Relaxed structures: amorphous SiO2/HfO2 with an oxide layer of 75% Sc and 25% W

Each slab has the added oxide between SiO2 below and HfO2 above. Learned potentials melted, quenched and relaxed it. DFT then relaxed only its middle, for up to 12 steps.

A slab (Hf24O111Sc6Si24W2), relaxed in r2SCAN:
167
Lattice="10.5 0 0 0 10.5 0 0 0 29" pbc="T T F"
O 9.397 2.346 5.077
O 0.727 4.237 5.111
O 8.346 4.826 5.084
O 1.41 1.772 5.547
Si 9.644 3.925 5.479
O 10.32 10.194 5.568
O 6.551 6.678 5.691
O 3.377 3.662 5.754
Si 10.37 1.303 5.863
Si 1.814 3.294 5.957
O 2.364 9.515 6.072
Si 7.235 5.285 6.2
O 6.019 4.172 6.346
O 4.699 8.564 6.296
Si 0.819 9.331 6.523
O 4.219 6.012 6.615
Si 4.443 4.417 6.738
Si 5.361 7.169 6.683
O 0.429 7.787 6.851
O 9.6 4.135 7.066
Si 3.451 9.07 7.2
O 9.992 1.498 7.444
O 1.483 3.366 7.555
O 7.773 5.666 7.71
O 2.749 7.837 8.038
O 0.869 9.965 8.023
Si 0.24 4.218 8.184
Si 1.226 7.245 8.2
O 5.928 7.349 8.21
O 4.053 10.207 8.203
O 4.112 3.984 8.263
O 0.948 5.666 8.296
Si 10.428 0.563 8.698
Si 7.009 6.336 8.931
O 8.914 0.002 8.982
O 0.292 7.76 9.53
O 10.462 3.681 9.677
Si 4.599 4.71 9.677
O 6.147 5.191 9.665
Si 4.713 10.091 9.713
O 8.192 6.9 9.843
O 6.36 10.06 9.802
O 0.609 1.155 9.992
O 3.728 6.031 10.115
Si 7.934 10.281 10.243
O 4.097 0.922 10.421
O 4.15 8.732 10.405
Si 9.467 7.68 10.495
Si 0.588 2.597 10.727
O 4.57 3.537 10.775
O 8.74 9.06 10.977
O 2.148 2.804 11.109
Si 3.978 7.296 11.144
O 7.969 1.085 11.189
Si 3.688 2.272 11.197
O 9.893 6.914 11.886
O 5.332 6.987 11.949
O 10.079 2.57 11.971
O 2.813 7.363 12.235
Si 8.748 1.73 12.458
O 4.063 1.944 12.762
O 7.6 7.283 12.979
O 1.711 0.872 13.13
O 7.716 2.821 13.063
Si 9.053 6.702 13.243
Si 6.138 6.662 13.292
O 6.324 5.033 13.393
O 9.171 0.621 13.506
O 8.976 5.054 13.635
Si 1.999 7.428 13.634
O 0.994 8.658 13.551
O 1.272 5.983 13.827
Si 7.581 4.155 13.912
W 3.177 0.997 14.088
O 3.984 9.94 14.117
Sc 0.237 10.276 14.244
O 5.627 7.251 14.679
O 9.484 7.147 14.759
O 2.924 7.549 15.02
Hf 0.136 5.19 15.23
O 6.277 1.379 15.277
O 3.517 2.458 15.271
O 7.357 3.922 15.502
O 1.79 0.631 15.631
O 10.288 3.284 15.609
Sc 4.624 8.6 15.694
O 10.048 9.501 15.991
Sc 5.407 3.079 16.083
O 7.444 9.334 16.139
O 1.851 4.619 16.186
Hf 1.76 2.612 16.502
Sc 3.22 6.087 16.454
Hf 8.883 7.864 16.615
W 6.849 0.459 16.731
O 4.887 10.3 16.688
O 4.822 4.861 16.834
O 9.68 5.786 16.93
O 8.277 1.523 17.135
Sc 8.772 3.543 17.077
O 4.468 7.403 17.485
Hf 0.806 10.087 17.461
O 0.472 1.592 17.627
O 5.786 2.057 17.738
O 2.067 6.623 17.925
O 3.069 2.344 17.996
O 10.318 8.117 17.976
O 7.209 7.35 18.072
O 2.57 9.516 18.203
O 7.271 4.259 18.38
Hf 5.821 5.729 18.364
Sc 4.338 0.41 18.537
O 6.563 10.334 18.527
O 10.047 3.798 18.657
Hf 0.363 5.777 18.881
Hf 3.207 7.858 19.266
O 10.474 10.394 19.254
Hf 10.293 1.992 19.568
Hf 6.535 2.741 19.61
O 5.014 4.218 19.613
Hf 6.493 8.609 19.638
O 1.822 4.608 19.682
Hf 3.163 3.246 19.824
O 4.587 9.338 19.756
O 9.284 6.58 19.922
O 5.109 6.859 19.984
Hf 9.967 8.547 19.951
O 8.344 1.841 20.141
O 4.877 1.655 20.173
O 1.399 7.292 20.189
O 8.228 9.245 20.233
O 1.64 1.787 20.264
O 3.235 2.828 21.841
O 6.735 2.83 21.841
O 10.229 2.832 21.843
O 3.235 8.08 21.853
O 6.736 8.082 21.854
O 10.228 8.083 21.855
O 3.237 0.301 22.038
O 6.738 0.302 22.041
O 10.236 0.303 22.041
O 3.237 5.554 22.044
O 6.739 5.555 22.046
O 10.237 5.556 22.049
Hf 1.487 1.417 22.324
Hf 4.988 1.416 22.324
Hf 8.486 1.42 22.327
Hf 1.487 6.669 22.338
Hf 4.989 6.668 22.338
Hf 8.487 6.672 22.341
Hf 3.237 4.079 23.427
Hf 6.738 4.079 23.429
Hf 10.237 4.08 23.43
Hf 3.237 9.335 23.433
Hf 6.737 9.334 23.436
Hf 10.236 9.336 23.437
O 1.486 2.787 23.795
O 4.987 2.785 23.796
O 8.485 2.787 23.801
O 1.484 8.04 23.808
O 4.986 8.039 23.81
O 8.484 8.04 23.816
O 1.49 5.227 23.861
O 4.987 5.226 23.86
O 8.489 5.228 23.862
O 1.488 10.482 23.855
O 4.986 10.482 23.856
O 8.487 10.483 23.858

A slab (Hf24O111Sc6Si24W2), relaxed in r2SCAN:
167
Lattice="10.5 0 0 0 10.5 0 0 0 29" pbc="T T F"
O 9.19 0.723 5.104
O 6.332 1.3 5.084
O 3.861 0.31 5.247
O 1.359 10.039 5.33
O 3.289 8.157 5.511
O 3.444 5.372 5.663
Si 7.74 1.018 5.858
Si 4.929 1.329 5.937
Si 2.856 9.693 5.893
Si 10.483 0.13 5.976
O 4.402 2.863 6.018
Si 3.821 6.833 6.29
O 5.456 6.79 6.307
Si 3.469 4.04 6.613
O 7.414 4.981 6.577
O 7.447 10.14 6.64
O 1.947 3.514 6.663
O 8.003 7.577 6.673
O 0.426 1.409 6.846
O 7.867 2.301 6.845
O 9.841 3.925 6.811
O 9.927 9.384 6.849
Si 6.879 6.454 7.002
Si 0.567 2.962 7.237
Si 8.284 3.799 7.272
Si 8.409 9.022 7.278
O 5.157 0.792 7.471
O 3.045 9.826 7.523
O 3.082 6.84 7.768
O 3.98 4.497 8.118
O 5.314 8.679 8.291
Si 4.472 10.071 8.297
O 6.716 6.516 8.621
O 0.556 2.949 8.855
O 8.104 3.951 8.864
Si 3.411 5.796 8.944
O 8.279 9.181 8.87
Si 5.712 7.529 9.398
O 2.056 5.411 9.706
O 2.587 1.751 9.858
O 4.48 6.584 9.904
O 4.322 10.406 9.869
Si 1.052 2.134 10.186
O 0.005 0.876 10.419
Si 8.637 4.121 10.364
O 10.04 4.894 10.443
Si 7.792 9.252 10.378
O 7.696 0.347 10.64
O 6.485 8.311 10.598
Si 3.662 1.021 10.842
Si 0.905 5.678 10.805
O 8.77 2.642 10.916
O 0.441 7.202 10.854
Si 9.053 1.099 11.139
O 8.999 8.826 11.313
O 7.615 4.792 11.465
O 4.769 1.917 11.579
O 1.136 2.876 11.658
O 2.758 0.408 12.039
Si 10.257 8.123 11.981
O 1.57 5.308 12.235
O 0.936 9.119 12.355
O 9.132 0.807 12.737
Si 1.592 3.83 12.917
Si 7.557 4.436 13.043
Si 2.016 9.987 13.112
O 9.671 7.464 13.321
Sc 4.982 2.356 13.445
O 8.481 3.175 13.502
O 3.033 3.448 13.617
O 6.104 4.08 13.696
Si 8.379 1.624 13.899
O 8.081 5.626 14.003
O 7.498 8.871 14.021
O 3.082 9.277 14.041
O 0.527 3.908 14.14
O 1.044 0.403 14.156
O 6.83 1.242 14.225
W 8.407 7.521 14.785
O 4.085 1.521 15.099
O 9.168 1.125 15.288
Sc 7.002 10.147 15.62
Sc 3.157 3.22 15.699
Sc 6.751 4.916 15.705
O 9.913 6.74 15.705
O 6.98 6.87 15.728
Sc 3.553 10.201 15.703
Hf 10.346 4.872 15.757
W 0.388 0.5 15.888
O 8.669 8.941 16.16
O 5.275 9.42 16.167
O 1.471 9.524 16.24
O 1.435 1.823 16.307
O 4.914 4.108 16.293
O 8.576 4.052 16.277
O 1.753 4.488 16.503
O 10.252 0.103 17.702
O 7.056 10.454 17.802
O 6.843 5.123 17.948
O 3.336 10.492 17.875
O 10.262 5.159 17.994
O 6.87 2.597 18.119
O 3.316 2.859 18.072
O 3.307 7.912 18.063
O 10.278 2.685 18.206
O 6.892 7.921 18.191
O 10.414 8.009 18.211
Sc 5.18 9.174 18.212
Hf 5.225 3.78 18.28
Hf 1.672 9.132 18.311
Hf 8.593 9.075 18.276
Hf 1.442 3.843 18.401
Hf 8.546 3.906 18.39
O 4.858 5.373 19.437
Hf 3.388 1.256 19.522
Hf 6.894 1.155 19.55
Hf 10.315 1.233 19.614
O 1.757 5.415 19.561
Hf 6.807 6.516 19.559
Hf 10.325 6.54 19.578
O 1.56 0.098 19.698
O 5.14 0.112 19.678
Hf 3.371 6.718 19.663
O 8.669 0.022 19.776
O 8.561 5.353 19.825
O 5.078 2.592 20.02
O 8.618 7.825 20.033
O 1.615 2.578 20.059
O 8.574 2.57 20.064
O 5.107 7.84 20.078
O 1.614 7.893 20.082
O 3.35 1.436 21.714
O 6.853 1.435 21.713
O 10.354 1.435 21.712
O 3.351 6.685 21.718
O 6.85 6.687 21.717
O 10.354 6.686 21.717
O 3.352 3.957 21.91
O 6.852 3.957 21.908
O 10.351 3.957 21.905
O 3.355 9.21 21.907
O 6.851 9.207 21.911
O 10.351 9.207 21.908
Hf 1.601 2.839 22.198
Hf 5.101 2.84 22.198
Hf 8.602 2.839 22.198
Hf 1.603 8.09 22.201
Hf 5.1 8.088 22.204
Hf 8.602 8.089 22.202
Hf 3.353 0.174 23.295
Hf 6.852 0.173 23.296
Hf 10.352 0.174 23.294
Hf 3.351 5.423 23.299
Hf 6.852 5.423 23.297
Hf 10.352 5.423 23.296
O 1.6 1.463 23.67
O 5.103 1.457 23.665
O 8.601 1.459 23.666
O 1.599 4.272 23.724
O 5.103 4.268 23.727
O 8.602 4.27 23.725
O 1.601 6.714 23.673
O 5.099 6.708 23.673
O 8.602 6.71 23.671
O 1.603 9.523 23.724
O 5.101 9.517 23.732
O 8.602 9.52 23.728

A slab (Hf24O111Sc6Si24W2), relaxed in r2SCAN:
167
Lattice="10.5 0 0 0 10.5 0 0 0 29" pbc="T T F"
O 3.067 4.83 5.159
O 4.667 7.1 5.227
O 5.625 4.54 5.279
O 2.52 8.545 5.354
O 5.421 1.825 5.54
O 1.335 2.779 5.569
O 0.708 10.421 5.612
Si 4.436 5.567 5.673
O 0.04 7.7 5.689
O 4.965 9.688 5.672
O 9.241 5.176 5.8
O 7.597 3.036 6.038
Si 4.02 8.399 5.963
O 3.071 0.876 6.06
Si 5.995 3.208 6.144
Si 1.106 8.886 6.072
Si 1.522 1.25 6.174
Si 2.011 4.146 6.201
Si 4.64 0.647 6.306
Si 10.241 6.297 6.467
O 1.077 5.396 6.655
Si 8.636 4.002 6.769
O 4.352 5.691 7.294
O 9.753 3.099 7.51
O 2.792 3.655 7.554
O 3.855 8.33 7.593
O 1.115 1.322 7.719
O 5.402 3.393 7.668
O 1.316 8.785 7.698
O 5.012 0.699 7.89
O 7.817 4.798 7.925
O 9.558 6.74 7.886
Si 4.153 4.334 8.153
Si 10.461 2.067 8.528
Si 2.661 8.774 8.616
Si 8.626 5.834 8.855
O 9.249 1.105 9.026
O 2.797 10.348 8.988
Si 4.209 0.541 9.316
O 4.26 4.565 9.731
O 9.592 4.903 9.746
O 7.653 6.719 9.761
O 0.715 2.518 9.945
O 4.12 1.977 9.998
O 2.944 7.944 9.983
Si 8.611 1.131 10.521
O 7.114 0.572 10.629
O 4.579 9.992 10.597
Si 4.067 3.369 10.81
O 8.598 2.699 11.001
Si 9.208 4.191 11.125
Si 3.864 8.541 11.197
O 2.623 3.581 11.443
O 9.579 0.208 11.452
Si 1.146 2.967 11.459
Sc 7.162 6.945 11.604
O 5.31 7.948 11.638
O 0.125 4.147 11.913
O 5.175 3.443 11.969
O 8.229 5.114 12.013
Sc 6.219 10.06 11.986
O 7.988 8.747 12.161
O 0.215 8.43 12.346
O 2.875 8.669 12.474
Si 9.45 9.462 12.486
O 1.13 1.962 12.747
O 5.346 0.995 13.041
Si 5.417 2.574 13.326
Si 1.536 8.119 13.285
O 1.742 6.513 13.531
O 6.826 6.424 13.604
O 6.947 2.865 13.9
Sc 8.612 4.554 13.989
O 9.414 10.026 13.992
Si 0.691 2.525 14.242
O 9.661 2.951 14.267
O 4.646 3.308 14.611
O 1.626 3.906 14.602
Si 1.118 5.538 14.702
O 10.038 5.685 14.684
O 1.313 8.854 14.714
O 6.259 8.777 14.764
W 6.595 7.036 15.244
O 0.963 1.333 15.335
O 7.203 4.876 15.509
Hf 0.034 10.09 15.631
W 6.503 3.173 15.79
O 5.677 1.326 16.027
O 5.086 6.464 16.042
O 1.913 5.867 16.09
O 8.137 7.247 16.143
Sc 3.436 4.314 16.183
Hf 6.724 10.135 16.268
O 8.62 10.404 16.419
O 7.915 2.584 16.638
O 5.394 3.769 17.085
O 6.252 8.615 17.539
O 3.052 2.912 17.603
O 10.458 7.968 17.69
O 0.22 0.081 17.757
O 3.298 7.98 17.913
O 3.3 0.323 17.98
O 10.427 2.633 17.983
O 3.461 5.45 17.95
O 10.329 5.436 17.971
Sc 8.803 1.403 18.113
Sc 4.903 1.557 18.143
O 6.865 5.86 18.139
Hf 1.617 6.747 18.122
Hf 8.77 6.721 18.096
O 6.772 0.585 18.15
Hf 5.017 6.891 18.249
Hf 1.617 1.563 18.306
O 8.34 3.07 19.328
O 8.483 8.275 19.337
Hf 10.267 4.06 19.432
Hf 10.368 9.332 19.381
Hf 3.321 9.394 19.445
O 5.118 3.038 19.518
Hf 3.335 4.126 19.49
Hf 6.784 4.318 19.497
Hf 6.752 9.526 19.469
O 1.55 8.221 19.66
O 8.726 0.242 19.846
O 1.647 2.973 19.785
O 1.635 5.528 19.823
O 5.111 8.249 19.755
O 1.556 0.266 19.922
O 5.019 0.272 19.91
O 8.644 5.533 19.916
O 5.02 5.571 19.929
O 3.335 4.382 21.564
O 6.834 4.383 21.562
O 10.337 4.384 21.562
O 3.335 9.632 21.562
O 6.836 9.633 21.559
O 10.336 9.634 21.561
O 3.337 1.66 21.756
O 6.836 1.659 21.755
O 10.338 1.661 21.755
O 3.336 6.908 21.759
O 6.837 6.909 21.755
O 10.337 6.91 21.756
Hf 1.586 0.547 22.046
Hf 5.086 0.546 22.044
Hf 8.587 0.547 22.044
Hf 1.585 5.796 22.047
Hf 5.086 5.796 22.047
Hf 8.587 5.796 22.046
Hf 3.337 3.131 23.146
Hf 6.837 3.131 23.145
Hf 10.337 3.132 23.145
Hf 3.337 8.382 23.146
Hf 6.837 8.382 23.143
Hf 10.337 8.383 23.145
O 1.584 4.427 23.522
O 5.086 4.428 23.521
O 8.586 4.425 23.518
O 1.584 9.677 23.519
O 5.087 9.677 23.518
O 8.585 9.676 23.516
O 1.587 1.984 23.57
O 5.087 1.986 23.57
O 8.586 1.984 23.569
O 1.586 7.235 23.571
O 5.088 7.237 23.569
O 8.587 7.235 23.57

A slab (Hf24O111Sc6Si24W2), relaxed in r2SCAN:
167
Lattice="10.5 0 0 0 10.5 0 0 0 29" pbc="T T F"
O 4.816 9.271 5.161
O 5.303 1.534 5.288
O 2.946 6.941 5.385
O 7.318 10.379 5.373
O 1.127 8.597 5.476
O 5.71 4.229 5.589
Si 5.718 0.02 5.735
O 1.994 0.681 5.805
O 5.503 6.865 5.869
Si 4.252 7.87 5.877
O 0.053 6.23 5.952
O 3.381 3.003 6.136
O 7.854 5.862 6.087
Si 1.434 7.113 6.07
O 9.991 10.393 6.079
O 0.699 2.908 6.245
Si 5.011 2.874 6.17
Si 1.025 9.971 6.304
Si 8.499 0.38 6.385
O 8.59 2.023 6.362
Si 6.28 5.552 6.376
Si 2.096 2.129 6.561
Si 9.253 5.872 6.92
Si 9.8 2.844 7.092
O 3.852 8.416 7.344
O 5.594 0.103 7.358
O 9.397 4.352 7.458
O 5.571 2.79 7.714
O 1.685 7.072 7.69
O 1.512 9.627 7.834
O 8.112 10.235 7.828
O 6.005 5.307 7.977
O 2.183 1.842 8.165
O 9.069 6.907 8.183
Si 2.499 8.381 8.226
O 10.091 1.973 8.429
Si 6.66 10.375 8.54
Si 5.738 3.947 8.853
Si 0.98 1.617 9.247
O 6.579 8.943 9.341
O 4.218 3.868 9.524
O 6.224 0.989 9.675
Si 9.81 6.848 9.662
O 2.465 8.562 9.83
O 0.804 0.232 10
O 0.507 5.76 9.983
O 6.729 4.29 10.134
O 10.336 8.309 10.083
O 1.582 2.676 10.309
Si 3.118 3.213 10.535
O 8.541 6.38 10.539
Si 1.106 9.234 10.574
O 5.96 6.828 10.831
Si 6.153 8.498 10.855
Si 5.23 0.787 10.974
Si 7.15 5.679 10.955
O 3.969 1.84 11.056
O 4.954 9.679 11.136
O 2.583 4.499 11.416
Si 1.218 5.434 11.445
O 7.187 8.678 12.053
O 1.236 9.398 12.147
O 6.193 1.243 12.229
O 1.582 6.756 12.221
O 8.825 2.554 12.349
O 10.466 4.787 12.365
O 7.626 5.225 12.48
W 7.818 1.385 13.085
Si 9.133 5.475 13.125
O 8.698 10.364 13.279
O 9.258 7.064 13.571
Sc 1.336 8.083 13.587
Sc 7.828 8.546 13.865
O 3.211 7.473 14.305
O 2.647 4.351 14.35
Sc 0.642 3.447 14.5
O 9.379 4.675 14.536
O 5.833 8.662 14.551
O 7.238 1.81 14.744
O 10.087 1.869 14.958
O 1.695 9.73 15.038
O 2.22 1.87 15.09
Si 4.465 8.019 15.107
Sc 3.935 3.121 15.232
O 0.815 6.935 15.362
O 4.539 1.033 15.532
Sc 2.489 5.848 15.639
O 7.585 6.251 15.734
W 2.789 0.325 15.864
O 4.857 6.659 15.95
O 7.963 9.731 15.859
O 5.523 4.271 16.125
Hf 9.713 6.037 16.105
Hf 8.702 1.386 16.18
O 3.995 9.176 16.185
O 0.783 4.565 16.259
Si 6.186 5.753 16.276
Sc 5.949 10.045 16.277
O 3.111 3.704 16.902
O 8.494 3.153 16.99
O 9.421 7.649 17.487
O 2.475 0.566 17.613
O 6.851 0.731 17.636
O 9.576 0.351 17.758
O 6.363 8.573 17.82
O 2.8 5.943 17.894
O 6.304 5.738 17.965
Hf 8.254 9.218 17.993
O 9.779 5.215 18.104
Hf 1.351 4.277 18.228
Hf 4.47 4.417 18.259
Hf 7.866 4.123 18.567
O 0.712 2.524 18.826
O 5.97 3.197 18.793
O 3.105 3.325 19.299
Hf 9.842 1.254 19.531
Hf 2.68 1.394 19.508
Hf 6.451 1.36 19.488
Hf 9.809 6.815 19.474
Hf 6.125 7.244 19.51
O 0.977 7.944 19.48
Hf 2.723 7.076 19.617
O 4.386 8.162 19.644
O 8.271 2.598 19.718
O 8.095 7.987 19.668
O 4.553 0.658 19.846
O 8.057 0.071 19.941
O 4.588 5.603 19.945
O 1.106 5.404 19.961
O 8.085 5.475 20.05
O 1.066 0.289 20.073
O 2.81 1.424 21.643
O 6.306 1.421 21.645
O 9.811 1.42 21.649
O 2.812 6.674 21.651
O 6.308 6.671 21.654
O 9.807 6.67 21.654
O 2.805 4.148 21.846
O 6.306 4.146 21.845
O 9.811 4.143 21.845
O 2.806 9.399 21.849
O 6.309 9.393 21.844
O 9.807 9.395 21.84
Hf 1.056 0.011 22.13
Hf 4.559 0.008 22.131
Hf 8.057 0.009 22.131
Hf 1.058 5.259 22.138
Hf 4.557 5.261 22.139
Hf 8.06 5.26 22.136
Hf 2.807 2.671 23.231
Hf 6.306 2.673 23.229
Hf 9.808 2.674 23.232
Hf 2.807 7.924 23.235
Hf 6.309 7.922 23.236
Hf 9.808 7.926 23.233
O 1.065 1.378 23.604
O 4.559 1.378 23.603
O 8.051 1.381 23.601
O 1.064 6.631 23.607
O 4.558 6.628 23.613
O 8.06 6.63 23.609
O 1.056 3.818 23.664
O 4.553 3.818 23.659
O 8.059 3.82 23.656
O 1.053 9.071 23.658
O 4.559 9.068 23.657
O 8.059 9.072 23.657

A slab (Hf24O111Sc6Si24W2), relaxed in r2SCAN:
167
Lattice="10.5 0 0 0 10.5 0 0 0 29" pbc="T T F"
O 5.42 7.312 5.249
O 3.835 1.949 5.25
O 4.566 9.791 5.332
O 7.179 9.641 5.41
O 4.214 4.76 5.497
O 2.009 0.063 5.684
O 0.617 8.298 5.74
O 9.753 10.49 5.742
O 2.869 7.014 5.788
Si 5.799 8.831 5.815
Si 3.579 0.453 5.893
O 0.619 5.64 5.876
Si 4.319 6.324 5.992
O 7.817 1.751 6.099
Si 3.627 3.347 6.096
Si 8.202 0.136 6.222
Si 0.658 9.84 6.238
O 2.006 3.444 6.274
Si 1.352 7.005 6.336
O 9.778 3.491 6.384
Si 0.667 4.243 6.706
Si 8.435 2.931 7.084
O 5.976 8.555 7.408
O 3.978 0.544 7.471
O 4.425 3.103 7.492
O 7.401 4.099 7.607
O 4.625 6.351 7.595
O 0.725 9.852 7.847
O 8.092 10.269 7.817
O 1.272 7.04 7.97
Si 4.677 1.736 8.33
O 0.771 4.534 8.305
Si 5.634 7.336 8.421
O 8.822 2.155 8.451
O 6.238 1.427 8.654
Si 1.213 8.566 8.731
Si 7.788 0.97 8.865
O 6.863 6.361 8.871
Si 6.985 4.757 9.033
O 2.745 8.969 9.048
O 3.771 1.745 9.651
O 5.602 4.149 9.67
O 5.027 7.948 9.75
Si 0.617 5.058 9.857
O 8.094 4.274 10.075
O 9.968 6.203 10.065
O 0.317 8.579 10.053
Si 3.79 8.833 10.238
O 8.219 0.362 10.29
O 1.967 5.677 10.595
O 0.045 3.825 10.8
Si 10.071 7.516 11.047
O 4.258 10.058 11.146
Si 3.741 2.005 11.225
Si 5.192 3.911 11.223
Si 9.003 3.8 11.302
O 3.585 3.68 11.367
O 3.072 7.948 11.448
Si 8.837 0.761 11.725
O 5.386 2.256 11.713
O 8.773 8.067 11.754
O 10.432 0.614 11.944
O 2.515 1.298 11.949
O 8.498 2.352 11.852
Si 2.142 6.646 11.921
O 5.967 5.036 12.064
O 0.648 7.175 12.231
O 8.599 4.696 12.578
O 5.941 8.167 12.692
O 7.92 0.122 12.902
Si 1.185 1.138 12.861
Hf 4.311 9.017 12.981
Si 7.112 4.864 13.227
O 2.886 6.348 13.299
Sc 7.707 8.454 13.358
Sc 6.545 1.503 13.579
O 5.002 0.272 13.71
O 0.922 2.439 13.723
O 1.519 10.317 13.846
O 6.514 3.536 13.991
O 7.394 6.261 14.013
O 4.005 8.764 14.965
O 9.575 9.544 14.965
Sc 3.299 6.679 15.243
O 5.127 5.906 15.257
O 6.892 8.362 15.411
O 3.706 2 15.49
Sc 1.787 3.024 15.451
W 0.694 9.842 15.483
O 6.429 1.19 15.609
Hf 4.597 0.179 15.746
Sc 5.017 3.781 15.706
O 1.584 8.293 15.734
O 2.993 4.657 15.79
W 6.8 6.602 15.908
O 1.084 1.089 16.087
O 7.027 4.669 16.196
O 0.349 4.283 16.373
O 8.489 6.635 16.626
Hf 8.922 4.446 16.986
O 8.548 2.558 17.303
O 3.208 6.724 17.415
O 3.137 10.095 17.429
O 5.48 2.941 17.497
O 0.478 9.751 17.528
O 5.703 10.151 17.528
Hf 6.999 1.467 17.625
O 2.154 3.001 17.623
O 5.968 6.99 17.576
O 0.656 6.733 17.69
Hf 1.877 5.031 17.777
Hf 2.008 8.282 17.98
Hf 1.883 1.172 18.08
Sc 7.251 8.645 18.077
O 8.252 10.459 18.245
O 8.785 5.056 18.799
O 3.556 4.834 18.998
Hf 4.734 6.538 19.176
O 8.8 8.163 19.204
O 3.515 1.377 19.324
Hf 4.686 3.196 19.302
Hf 9.976 6.479 19.31
Hf 9.882 9.931 19.284
Hf 4.592 10.104 19.253
O 3.533 8.344 19.365
O 0.641 1.066 19.579
O 6.097 1.416 19.585
O 0.98 5.08 19.639
O 5.906 4.898 19.712
O 0.842 8.421 19.697
O 6.053 8.488 19.679
O 4.875 3.135 21.345
O 10.13 3.119 21.346
O 4.879 6.625 21.345
O 10.134 6.622 21.347
O 4.877 10.123 21.338
O 10.127 10.128 21.34
O 2.154 3.129 21.544
O 7.404 3.129 21.54
O 2.157 6.626 21.541
O 7.409 6.623 21.534
O 2.154 10.128 21.533
O 7.401 10.124 21.544
Hf 1.039 1.377 21.827
Hf 6.291 1.377 21.826
Hf 1.041 4.877 21.832
Hf 6.288 4.877 21.83
Hf 1.041 8.377 21.824
Hf 6.29 8.372 21.826
Hf 3.625 3.128 22.931
Hf 8.875 3.124 22.928
Hf 3.626 6.627 22.93
Hf 8.874 6.623 22.927
Hf 3.625 10.126 22.921
Hf 8.877 10.124 22.926
O 4.917 1.378 23.293
O 10.168 1.372 23.3
O 4.919 4.88 23.305
O 10.168 4.872 23.302
O 4.919 8.377 23.297
O 10.168 8.379 23.294
O 2.478 1.375 23.352
O 7.728 1.377 23.354
O 2.477 4.88 23.361
O 7.727 4.877 23.356
O 2.478 8.381 23.351
O 7.728 8.37 23.354
